Relaxed structures: amorphous SiO2/HfO2 with an oxide layer of 50% Sr and 50% U

Each slab has the added oxide between SiO2 below and HfO2 above. Learned potentials melted, quenched and relaxed it. DFT then relaxed only its middle, for up to 12 steps.

A slab (Hf24O112Si24Sr4U4), relaxed in r2SCAN:
168
Lattice="10.5 0 0 0 10.5 0 0 0 30" pbc="T T F"
O 7.487 4.775 5.284
O 4.785 4.361 5.393
O 6.222 2.207 5.556
O 9.976 4.324 5.718
O 9.567 6.902 5.749
O 2.153 3.563 5.753
Si 6.265 3.812 5.842
O 0.274 1.742 6.043
Si 8.825 5.439 6.047
O 1.538 8.068 5.969
O 9.984 9.557 6.138
O 6.051 10.086 6.116
O 8.296 1.01 6.21
Si 0.625 3.317 6.287
Si 3.409 4.463 6.276
O 2.889 5.972 6.298
O 4.306 8.141 6.373
Si 6.728 1.001 6.54
Si 10.488 8.053 6.487
Si 9.77 0.587 6.631
Si 2.859 7.511 6.738
Si 5.507 8.925 7.119
O 6.395 3.799 7.463
O 8.242 5.737 7.534
O 6.797 7.999 7.557
O 0.604 3.731 7.842
O 3.838 4.085 7.81
O 0.049 7.833 8.139
O 9.853 0.628 8.238
O 6.477 1.127 8.168
O 2.609 7.785 8.322
Si 7.15 6.618 8.351
O 4.895 9.647 8.438
Si 5.287 4.387 8.472
O 5.663 5.964 8.539
Si 5.807 0.258 9.335
Si 10.355 3.871 9.287
O 9.902 5.42 9.292
O 9.088 2.819 9.506
Si 0.25 0.354 9.617
Si 10.398 6.914 9.594
O 1.402 1.469 9.842
O 7.383 7.244 9.796
Si 2.177 8.246 9.773
O 1.117 9.497 9.78
O 5.7 3.814 9.945
O 7.209 0.326 10.213
O 4.714 0.869 10.344
O 1.363 6.941 10.258
Si 8.334 1.567 10.411
O 0.942 3.837 10.5
O 3.46 8.439 10.724
O 9.6 0.596 10.752
O 9.515 7.339 10.924
Si 1.475 2.451 11.159
Si 6.735 3.974 11.212
Si 8.001 6.829 11.217
O 7.802 5.194 11.251
O 7.516 2.563 11.439
O 3.121 2.537 11.546
Si 4.065 1.19 11.772
Si 3.444 8.796 12.305
O 3.273 10.42 12.344
O 0.746 2.039 12.463
O 5.733 4.337 12.455
O 7.299 7.517 12.486
O 2.116 8.126 12.938
O 5.006 1.729 12.995
O 4.822 8.316 12.978
U 4.242 3.613 13.613
Si 6.286 8.068 13.667
O 10.332 9.268 14.07
Si 1.271 8.628 14.251
O 3.657 5.396 14.358
Sr 0.576 1.125 14.523
O 6.823 9.289 14.514
O 2.798 2.889 14.573
O 9.984 3.324 14.828
O 6.144 6.801 14.758
O 2.256 9.751 14.974
O 5.603 3.986 15.212
Sr 1.274 5.056 15.196
O 9.083 5.789 15.336
O 1.296 7.455 15.408
U 8.447 4.079 15.783
Sr 8.852 8.502 15.913
Sr 5.825 0.496 16.114
O 7.774 2.397 16.138
U 5.024 5.809 16.173
O 3.966 7.422 16.535
Hf 2.345 8.796 16.769
O 3.679 4.755 17.134
O 7.062 5.092 17.133
O 0.067 4.396 17.232
O 0.452 9.559 17.156
O 7.508 10.021 17.326
O 3.614 10.209 17.325
O 5.358 6.077 18.845
O 5.517 0.798 18.917
O 1.911 5.996 18.911
O 9.016 5.99 18.943
O 2.168 8.583 18.916
O 8.786 3.487 19.026
O 8.951 8.598 19.047
O 2.032 3.467 19.071
O 5.45 3.554 19.074
U 0.194 4.754 19.112
Hf 0.207 9.765 19.09
Hf 7.108 4.81 19.186
O 5.494 8.799 19.171
Hf 7.258 9.998 19.227
Hf 3.736 4.769 19.264
Hf 3.835 10.076 19.327
O 9.346 0.667 19.464
O 1.703 0.573 19.552
Hf 5.514 2.111 20.511
Hf 5.452 7.364 20.538
Hf 2.121 2.175 20.612
Hf 8.805 2.203 20.589
Hf 2.026 7.34 20.55
Hf 8.917 7.332 20.569
O 7.169 6.187 20.677
O 3.824 1 20.804
O 7.197 0.973 20.761
O 0.234 6.024 20.79
O 3.706 6.176 20.763
O 0.287 8.642 20.945
O 0.21 3.132 20.957
O 3.735 3.504 21.007
O 7.183 3.513 21.015
O 3.672 8.702 21.025
O 7.276 8.668 21.04
O 1.977 2.279 22.69
O 5.479 2.276 22.689
O 8.974 2.277 22.687
O 1.981 7.528 22.694
O 5.475 7.527 22.688
O 8.976 7.526 22.691
O 1.977 4.807 22.885
O 5.477 4.804 22.882
O 8.977 4.806 22.885
O 1.977 10.056 22.886
O 5.475 10.055 22.887
O 8.976 10.053 22.885
Hf 0.226 3.694 23.172
Hf 3.727 3.692 23.171
Hf 7.226 3.692 23.171
Hf 0.226 8.943 23.175
Hf 3.725 8.941 23.176
Hf 7.224 8.942 23.173
Hf 1.976 1.029 24.275
Hf 5.476 1.029 24.275
Hf 8.975 1.03 24.272
Hf 1.978 6.278 24.277
Hf 5.477 6.279 24.273
Hf 8.977 6.279 24.276
O 0.223 2.326 24.646
O 3.728 2.324 24.647
O 7.226 2.326 24.649
O 7.224 7.575 24.647
O 0.228 5.133 24.699
O 3.728 5.131 24.698
O 7.227 5.133 24.697
O 0.225 7.574 24.65
O 3.73 7.574 24.653
O 0.226 10.384 24.7
O 3.724 10.383 24.701
O 7.226 10.384 24.697

A slab (Hf24O112Si24Sr4U4), relaxed in r2SCAN:
168
Lattice="10.5 0 0 0 10.5 0 0 0 30" pbc="T T F"
O 8.751 1.072 5.31
O 0.899 1.515 5.426
O 9.747 3.645 5.517
O 7.981 8.925 5.587
O 6.188 0.344 5.787
O 3.649 1.097 5.841
O 9.071 6.394 5.794
Si 9.928 2.061 5.897
Si 7.746 10.481 6.027
O 7.373 4.471 6.166
Si 8.949 4.845 6.299
Si 2.13 1.106 6.425
Si 8.864 7.868 6.469
O 10.311 8.581 6.548
Si 5.07 1.144 6.64
O 5.533 2.681 6.806
O 1.906 10.106 7.002
Si 6.373 3.944 7.317
O 9.815 1.931 7.526
O 8.029 0.079 7.633
O 2.064 2.247 7.558
O 5.334 5.141 7.657
Si 0.784 9.171 7.685
O 9.45 4.824 7.856
O 8.181 7.773 7.954
O 4.922 0.519 8.14
O 1.421 7.861 8.37
Si 9.256 0.728 8.465
O 7.304 3.575 8.61
O 10.433 10.126 8.697
O 3.167 4.187 8.807
Si 4.35 5.271 8.926
Si 2.384 2.801 9.022
O 3.718 6.763 9.005
Si 8.472 4.607 9.148
Si 4.051 0.182 9.501
Si 8.035 7.614 9.541
Si 2.556 7.78 9.544
O 3.11 9.337 9.505
O 3.192 1.563 9.794
O 1.08 3.205 9.82
O 7.885 5.999 9.752
O 8.787 1.368 9.862
O 6.642 8.326 9.92
O 5.176 5.103 10.304
O 9.238 8.236 10.403
O 9.25 4.089 10.477
O 5.078 10.272 10.722
O 1.833 7.098 10.87
Si 0.189 3.601 11.068
Si 5.653 8.796 11.093
O 4.492 7.627 11.23
Si 8.841 1.444 11.502
Si 4.692 6.018 11.544
O 10.362 2.202 11.846
Si 9.71 9.031 11.79
O 0.739 4.862 11.951
O 0.706 9.478 11.972
O 8.777 10.397 11.959
O 3.322 5.381 12.089
Si 1.86 6.088 12.168
O 7.841 2.337 12.347
O 6.381 8.677 12.534
O 5.911 6.009 12.595
Sr 8.16 4.726 12.967
O 9.164 8.006 12.963
Sr 1.302 0.668 13.531
Si 5.928 7.43 13.521
O 1.721 6.715 13.644
O 5.288 2.742 13.96
O 4.616 7.684 14.306
O 7.213 6.87 14.387
O 1.984 3.072 14.524
O 9.766 3.194 14.616
O 9.456 0.07 14.717
Sr 7.395 1.634 14.743
O 3.521 0.853 14.899
U 8.681 8.511 14.982
O 0.091 7.899 15.216
O 7.048 9.457 15.163
Si 1.339 6.802 15.269
U 4.033 2.695 15.369
O 7.518 4.299 15.458
O 0.75 5.354 15.688
U 0.557 3.284 16.014
O 4.825 4.568 15.966
O 0.892 0.946 16.059
Sr 4.207 9.209 16.054
Si 9.894 0.412 16.283
U 6.577 5.685 16.26
O 2.32 7.394 16.415
O 5.59 1.795 16.612
O 8.484 7.009 16.586
O 9.072 1.715 16.812
O 5.642 7.216 16.857
O 2.461 2.937 17.035
O 9.303 9.556 16.992
O 10.427 3.647 18.074
Hf 9.403 7.838 18.297
O 6.937 5.622 18.41
O 0.725 8.845 18.364
O 3.834 0.642 18.481
O 0.344 6.347 18.53
O 4.004 8.533 18.483
O 7.426 0.564 18.617
Hf 5.707 1.729 18.616
O 3.826 6.013 18.652
Hf 2.191 7.405 18.654
O 0.472 1.097 18.811
O 7.375 8.239 18.757
Hf 2.341 2.009 18.887
Hf 9.035 2.03 18.934
O 7.167 3.076 19.022
Hf 5.596 7.244 19.001
O 4.309 3.085 19.282
Hf 0.271 4.861 19.931
O 1.924 3.603 20.023
Hf 7.525 4.737 20.139
Hf 3.679 4.756 20.146
O 9.331 8.835 20.107
Hf 3.931 9.849 20.124
Hf 7.434 9.763 20.139
Hf 0.526 9.977 20.084
O 9.243 3.536 20.317
O 2.212 8.732 20.312
O 5.619 0.733 20.516
O 9.038 6.047 20.467
O 2.038 6.066 20.515
O 5.605 8.659 20.482
O 2.269 0.786 20.592
O 9.092 0.781 20.582
O 5.623 5.772 20.579
O 3.87 4.849 22.231
O 0.378 4.857 22.234
O 7.372 4.851 22.229
O 0.371 10.106 22.229
O 3.872 10.101 22.227
O 7.376 10.1 22.227
O 0.373 2.134 22.42
O 3.873 2.127 22.423
O 7.375 2.127 22.423
O 0.375 7.382 22.423
O 3.873 7.376 22.425
O 7.375 7.376 22.424
Hf 2.121 1.016 22.709
Hf 5.623 1.014 22.71
Hf 9.125 1.014 22.712
Hf 2.123 6.264 22.718
Hf 5.623 6.263 22.714
Hf 9.125 6.265 22.713
Hf 0.374 3.6 23.815
Hf 3.873 3.598 23.814
Hf 7.374 3.598 23.812
Hf 3.874 8.85 23.811
Hf 7.375 8.849 23.812
Hf 0.374 8.852 23.813
O 2.122 2.45 24.238
O 5.624 2.45 24.237
O 9.126 2.451 24.24
O 2.124 4.893 24.194
O 5.622 4.891 24.187
O 9.121 4.892 24.184
O 2.124 7.704 24.241
O 5.624 7.701 24.238
O 9.125 7.701 24.24
O 2.122 10.144 24.181
O 5.623 10.142 24.183
O 9.122 10.143 24.187

A slab (Hf24O112Si24Sr4U4), relaxed in r2SCAN:
168
Lattice="10.5 0 0 0 10.5 0 0 0 31" pbc="T T F"
O 8.5 3.417 5.46
O 6.526 1.433 5.978
Si 7.221 2.867 6.379
O 3.839 0.305 6.548
O 5.876 3.805 6.592
Si 9.366 3.855 6.849
Si 5.399 0.698 6.944
O 9.153 5.465 7.002
O 0.466 3.497 7.069
O 6.089 9.77 7.212
O 1.533 9.385 7.399
Si 2.679 0.043 7.696
O 8.234 2.994 7.731
O 3.312 3.668 7.692
O 7.688 7.738 7.79
O 1.906 1.447 7.927
Si 4.943 3.433 7.903
Si 1.785 3.06 7.994
O 5.182 1.82 8.135
Si 8.811 6.591 8.122
O 10.291 7.312 8.315
Si 6.584 8.789 8.379
Si 1.046 8.331 8.578
O 2.461 7.602 9.021
O 5.242 8.067 9.002
O 3.459 9.999 9.041
O 5.672 4.279 9.083
O 8.081 5.749 9.32
O 7.314 9.8 9.428
O 1.367 3.552 9.491
Si 3.756 8.474 9.573
O 0.505 9.265 9.792
Si 6.914 4.836 9.975
O 7.567 3.588 10.755
Si 7.611 10.3 10.959
Si 1.405 3.44 11.109
O 6.467 5.889 11.149
O 9.22 -0.001 11.18
O 6.912 1.193 11.225
O 3.635 8.683 11.177
Si 0.123 9.735 11.261
O 2.864 2.888 11.573
O 1.498 0 11.686
O 0.224 2.501 11.746
O 1.024 4.931 11.682
Si 7.044 2.667 12.014
O 7.057 9.166 12.009
Si 2.876 9.752 12.163
O 5.42 2.724 12.33
O 9.048 5.946 12.296
O 10.433 8.569 12.385
O 3.854 0.507 12.473
Si 7.399 5.777 12.478
Si 3.94 2.15 12.562
Si 10.485 5.414 12.84
O 8.336 2.235 12.984
Si 9.899 2.538 13.148
O 7.109 4.38 13.201
O 2.351 8.768 13.378
O 6.91 6.992 13.478
Si 6.719 8.628 13.493
O 0.791 6.539 13.722
Si 0.844 8.182 13.673
O 10.207 4.062 13.775
O 3.556 2.483 14.079
O 5.285 9.119 14.094
O 0.006 1.551 14.294
O 7.851 9.153 14.558
O 0.297 8.769 15.088
O 2.269 0.261 15.332
Sr 7.045 5.157 15.47
Si 3.639 2.946 15.624
U 4.246 9.942 15.84
O 2.215 3.699 15.898
O 9.679 5.627 15.909
U 0.427 0.329 15.958
O 4.848 3.983 15.955
O 3.239 8.39 15.974
Si 7.676 9.845 16.003
O 6.306 0.202 16.062
O 5.77 7.287 16.102
O 8.895 0.366 16.316
Sr 3.082 5.91 16.364
O 4.09 1.568 16.47
O 8.476 3.389 16.531
U 10.382 3.969 16.513
O 0.395 2.173 17.116
O 7.763 8.786 17.24
Sr 6.325 2.362 17.438
Sr 9.95 7.54 17.524
O 0.783 9.956 17.703
O 0.922 5.287 17.808
O 7.637 6.056 17.909
O 4.698 9.45 17.86
U 6.102 7.474 17.962
O 4.633 6.018 18.101
O 6.272 0.939 19.516
O 2.721 1.031 19.575
O 6.232 3.775 19.573
O 9.656 3.836 19.603
O 9.638 1.032 19.661
O 2.752 3.84 19.716
O 2.648 6.336 19.736
O 9.745 6.353 19.676
O 6.422 8.834 19.676
O 9.647 9.02 19.686
O 2.661 9.064 19.749
O 6.202 6.299 19.906
Hf 4.356 10.333 19.875
Hf 0.949 10.384 19.894
Hf 0.979 5.144 19.956
Hf 4.361 5.195 20.032
Hf 8.015 5.186 19.957
Hf 8.007 10.389 20.094
Hf 2.719 2.458 21.162
Hf 6.201 2.504 21.174
Hf 9.706 2.508 21.16
Hf 2.654 7.735 21.24
O 0.96 1.375 21.339
O 4.488 1.364 21.307
Hf 9.736 7.732 21.255
Hf 6.22 7.705 21.368
O 7.928 1.372 21.47
O 0.935 6.602 21.497
O 4.409 6.632 21.514
O 8.011 6.609 21.483
O 0.921 3.881 21.622
O 7.947 3.909 21.623
O 0.914 9.178 21.638
O 4.54 9.181 21.592
O 4.518 3.882 21.667
O 7.948 9.168 21.716
O 2.709 2.771 23.349
O 9.712 2.778 23.348
O 2.711 8.023 23.34
O 6.211 8.026 23.345
O 9.71 8.028 23.349
O 6.206 2.775 23.352
O 2.712 0.049 23.543
O 6.213 0.054 23.538
O 9.712 0.054 23.535
O 2.71 5.297 23.536
O 6.212 5.301 23.539
O 9.709 5.305 23.546
Hf 0.957 4.186 23.831
Hf 4.46 4.182 23.83
Hf 7.961 4.189 23.833
Hf 0.961 9.437 23.827
Hf 4.462 9.436 23.827
Hf 7.962 9.437 23.827
Hf 2.711 1.52 24.933
Hf 6.212 1.519 24.933
Hf 9.712 1.521 24.929
Hf 2.712 6.77 24.924
Hf 6.212 6.773 24.928
Hf 9.711 6.775 24.933
O 0.957 2.813 25.305
O 4.457 2.815 25.309
O 7.963 2.813 25.303
O 0.963 8.065 25.299
O 4.46 8.065 25.298
O 7.96 8.067 25.301
O 0.96 0.371 25.356
O 4.464 0.373 25.354
O 7.962 0.372 25.355
O 0.963 5.624 25.357
O 4.461 5.623 25.35
O 7.959 5.625 25.362

A slab (Hf24O112Si24Sr4U4), relaxed in r2SCAN:
168
Lattice="10.5 0 0 0 10.5 0 0 0 30" pbc="T T F"
O 1.021 2.878 5.419
O 8.848 3.365 5.399
O 9.662 0.844 5.549
O 8.934 8.699 5.546
O 3.728 3.622 5.584
O 1.872 5.429 5.605
O 8.555 5.945 5.628
O 5.6 1.878 5.887
Si 10.038 2.383 5.938
O 6.349 4.383 5.88
Si 2.183 3.877 6.014
Si 7.954 4.515 6.145
O 3.03 7.819 6.233
Si 5.149 3.364 6.332
Si 9.135 7.288 6.347
Si 8.817 10.15 6.281
O 4.617 9.996 6.401
O 7.244 10.468 6.397
O 0.26 7.228 6.525
Si 1.817 6.752 6.561
Si 5.798 0.552 6.777
Si 4.233 8.568 7.067
O 5.679 7.827 7.263
O 10.024 2.492 7.566
O 2.139 3.711 7.635
O 8.223 7.359 7.706
O 8.171 4.303 7.76
O 9.385 9.998 7.782
O 4.959 3.397 7.96
O 2.187 6.271 8.072
O 5.723 0.973 8.359
Si 6.803 7.678 8.432
Si 9.48 3.697 8.508
O 0.044 4.913 8.611
O 3.749 8.803 8.582
O 1.15 9.013 8.579
O 3.16 0.974 8.725
Si 1.66 4.864 8.667
Si 4.527 1.962 8.825
Si 10.202 9.527 9.063
O 6.179 6.32 9.153
Si 2.665 9.895 9.179
O 7.151 8.68 9.661
O 10.027 0.381 10.004
O 9.447 3.033 9.973
O 2.392 4.566 10.046
O 9.713 8.356 10.105
O 7.493 1.48 10.396
O 4.878 2.264 10.385
O 6.811 4.07 10.483
Si 6.723 5.671 10.528
Si 9.123 1.579 10.684
O 8.151 6.424 10.72
Si 8.224 8.058 10.773
O 2.53 9.836 10.754
Si 6.412 2.562 10.93
Sr 1.472 7.591 11.192
Si 2.105 4.629 11.666
O 5.832 6.12 11.819
O 0.723 5.394 11.877
O 9.373 1.663 12.25
O 3.256 5.74 12.159
O 7.986 8.588 12.251
O 2.176 3.227 12.381
O 6.332 2.441 12.52
Sr 2.974 1.025 12.695
Si 4.675 5.787 12.923
Sr 10.355 3.651 13.377
O 8.241 5.752 13.402
O 1.544 8.27 13.488
O 5.019 4.406 13.677
Si 5.825 3.013 13.959
O 4.775 7.025 13.954
Sr 9.086 0.146 14.136
U 7.487 7.208 14.128
O 0.94 1.254 14.195
O 4.832 1.857 14.502
O 9.325 8.229 14.503
O 6.627 8.702 14.797
O 7.14 3.3 14.86
O 0.228 5.72 14.943
O 3.095 10.305 15.062
U 0.776 7.784 15.158
Si 1.658 0.525 15.447
Hf 4.391 8.146 15.662
O 0.609 9.838 15.889
O 7.922 6.126 16.083
O 2.611 7.556 16.326
O 6.894 1.031 16.437
U 4.748 1.112 16.686
O 1.975 1.587 16.662
O 9.483 3.298 16.673
Hf 9.773 5.364 16.696
Hf 7.45 2.853 16.807
O 5.395 6.994 16.767
O 4.928 9.713 16.817
O 5.21 2.926 16.912
O 0.095 7.307 16.954
O 0.994 4.82 17.637
Hf 0.808 2.87 17.987
Hf 6.938 6.567 17.958
O 6.937 4.386 18.174
O 7.794 8.313 18.303
O 10.293 1.111 18.511
O 8.96 5.835 18.551
O 3.187 5.876 18.669
U 1.723 7.154 18.662
O 4.69 1.083 18.784
O 2.898 9.033 18.817
O 7.673 2.188 18.958
O 0.469 8.604 19.131
O 2.197 1.994 19.184
Hf 1.356 0.034 19.34
Si 6.946 3.513 19.564
O 5.815 6.285 19.638
O 10.326 3.496 19.769
O 5.428 3.506 20.148
Hf 7.888 8.879 20.13
O 5.975 9.131 20.143
O 0.831 6.204 20.183
Hf 9.408 1.703 20.314
Hf 3.851 2.085 20.325
Hf 4.241 5.444 20.401
Hf 9.544 5.402 20.372
Hf 4.132 9.011 20.425
O 7.969 3.908 20.798
O 3.074 0.205 20.878
O 8.114 0.257 20.87
O 0.359 0.425 20.888
O 3.024 3.834 20.909
O 8.326 7.094 20.901
O 3.235 7.239 20.854
O 4.178 1.988 22.547
O 9.425 1.985 22.528
O 4.176 5.487 22.547
O 9.425 5.48 22.532
O 4.178 8.982 22.546
O 9.426 8.986 22.529
O 1.65 1.984 22.734
O 6.896 1.981 22.731
O 1.651 5.481 22.737
O 6.896 5.483 22.725
O 1.652 8.986 22.736
O 6.897 8.981 22.722
Hf 2.766 0.235 23.029
Hf 8.014 0.232 23.008
Hf 2.768 3.732 23.033
Hf 8.014 3.733 23.009
Hf 2.768 7.234 23.03
Hf 8.016 7.232 23.009
Hf 0.173 1.982 24.117
Hf 5.433 1.98 24.129
Hf 0.177 5.479 24.119
Hf 5.433 5.482 24.126
Hf 0.177 8.983 24.117
Hf 5.434 8.979 24.124
O 4.137 0.235 24.501
O 6.58 0.226 24.543
O 9.381 0.238 24.483
O 4.138 3.736 24.506
O 6.581 3.733 24.542
O 9.383 3.732 24.484
O 1.323 7.232 24.546
O 4.137 7.234 24.506
O 6.582 7.232 24.54
O 9.384 7.233 24.484
O 1.322 0.233 24.55
O 1.325 3.73 24.554

A slab (Hf24O112Si24Sr4U4), relaxed in r2SCAN:
168
Lattice="10.5 0 0 0 10.5 0 0 0 30" pbc="T T F"
O 0.058 4.29 5.218
O 0.013 8.662 5.21
O 9.067 2.102 5.327
O 8.322 10.027 5.289
O 1.52 6.485 5.461
O 8.272 7.332 5.484
O 2.578 8.879 5.55
O 6.614 1.457 5.608
O 2.605 4.09 5.583
O 8.034 4.657 5.68
Si 9.26 3.594 5.887
Si 1.286 8.006 5.938
Si 9.034 8.709 5.86
Si 8.101 0.973 5.963
Si 1.323 4.971 5.958
O 4.821 10.1 5.973
O 4.25 2.17 6.067
O 4.728 7.453 6.104
O 4.949 4.838 6.406
Si 3.943 8.838 6.4
Si 5.319 1.043 6.463
Si 3.852 3.66 6.496
Si 8.076 6.075 6.487
Si 5.199 6.271 7.11
O 6.773 6.34 7.371
O 9.481 3.463 7.504
O 9.126 8.83 7.484
O 8.233 0.871 7.586
O 1.112 4.947 7.586
O 9.29 6.03 7.569
O 1.049 8.034 7.551
O 3.565 8.89 7.979
O 5.707 0.946 8.054
O 3.523 3.583 8.056
Si 10.117 4.784 8.208
Si 10.39 8.672 8.487
O 4.507 6.543 8.557
Si 7.152 0.854 8.805
O 1.491 1.993 8.832
O 0.32 10.122 9.106
Si 4.041 7.943 9.214
Si 2.725 2.952 9.27
O 7.378 9.943 9.599
O 9.718 5.119 9.738
O 7.637 7.231 9.81
O 10.161 7.721 9.769
Si 0.655 1.005 9.873
O 7.379 2.055 9.866
O 5.301 8.546 10.004
O 2.017 4.156 10.108
Si 9.082 6.6 10.174
O 2.831 7.678 10.243
O 3.684 2.11 10.285
Si 6.876 8.594 10.365
O 9.859 1.746 10.478
O 1.629 0.766 11.2
Si 8.395 2.087 11.18
Si 3.015 1.577 11.69
Si 1.935 4.309 11.701
O 8.485 3.644 11.775
O 9.03 6.3 11.785
Si 2.733 7.311 11.816
O 7.142 8.623 11.958
O 2.67 5.68 12.106
O 0.442 4.475 12.288
O 7.93 1.162 12.356
O 2.533 2.992 12.426
Si 9.36 4.799 12.445
O 4.156 7.7 12.51
O 1.491 7.944 12.575
O 3.808 0.683 12.701
Sr 6.078 0.258 13.48
O 6.719 5.99 13.637
U 7.776 7.445 13.78
Sr 1.242 9.969 13.77
O 9.241 5.256 13.987
Si 4.373 7.746 14.111
O 8.997 8.858 14.117
Sr 1.084 6.214 14.292
O 5.858 8.346 14.388
O 3.348 8.925 14.681
O 3.839 6.37 14.813
O 0.783 8.112 15.681
O 10.136 0.189 15.905
O 5.242 0.223 16.009
Sr 8.045 4.708 15.995
O 8.249 7.242 15.962
O 7.688 1.61 16.218
O 5.514 4.455 16.168
O 1.827 5.111 16.25
Hf 9.676 8.758 16.369
O 10.163 3.59 16.642
U 3.775 5.054 16.602
U 3.752 9.477 16.699
O 2.388 0.346 16.831
O 4.852 7.848 16.924
Hf 9.533 1.734 16.954
O 7.14 9.365 17.548
U 6.543 0.757 17.79
O 3.029 3.608 17.771
O 5.581 2.384 18.044
Hf 0.995 4.261 18.134
O 7.618 5.594 18.349
Hf 6.442 7.367 18.281
O 0.015 8.969 18.29
O 2.631 6.087 18.406
O 4.676 10.351 18.359
O 0.558 2.058 18.458
O 8.059 2.728 18.54
O 5.114 5.567 18.483
O 0.011 6.106 18.454
O 8.862 0.476 18.721
O 2.651 9.035 18.783
Hf 1.645 0.373 18.9
Hf 6.464 4.014 19.032
Hf 1.355 7.48 19.128
O 8.074 7.776 19.447
O 10.022 4.052 19.656
O 5.231 7.883 19.734
Hf 9.476 2.154 19.967
Hf 9.232 9.304 20.008
Hf 3.737 5.503 20.142
Hf 9.065 5.91 20.065
O 2.876 0.944 20.192
O 6.183 0.371 20.29
Hf 4.517 9.694 20.271
O 2.159 4.316 20.412
O 0.285 0.184 20.453
O 5.103 3.971 20.478
O 10.42 7.722 20.607
O 7.592 4.453 20.702
O 2.434 7.024 20.835
O 8.253 1.727 21.502
O 0.245 2.316 21.713
O 10.416 5.496 21.831
O 3.171 9.69 21.794
O 8.222 6.607 21.911
O 4.805 5.821 22.028
O 8.394 9.438 21.967
O 5.71 9.195 22.109
Hf 1.599 0.644 22.309
Hf 1.313 3.99 22.273
Hf 6.297 4.303 22.294
Hf 6.739 0.541 22.376
O 5.602 2.381 22.449
Hf 1.205 7.251 22.53
O 0.747 9.22 22.645
O 2.626 2.54 22.8
Hf 6.877 7.724 23.056
Hf 9.296 2.226 23.219
O 7.93 3.721 23.341
O 2.241 5.446 23.279
Hf 9.085 5.534 23.436
Hf 4.085 9.361 23.512
O 6.807 5.797 23.743
O 2.788 7.774 23.738
Hf 9.47 9.504 23.678
O 0.117 0.776 23.829
Hf 4.095 6.034 23.843
O 8.119 0.682 23.884
Hf 4.212 2.131 23.882
O 10.393 3.914 23.862
O 10.168 7.194 23.922
O 2.89 0.423 24.042
O 5.403 0.442 24.002
O 5.173 7.747 24.275
O 4.542 4.081 24.357
O 7.936 8.482 24.449
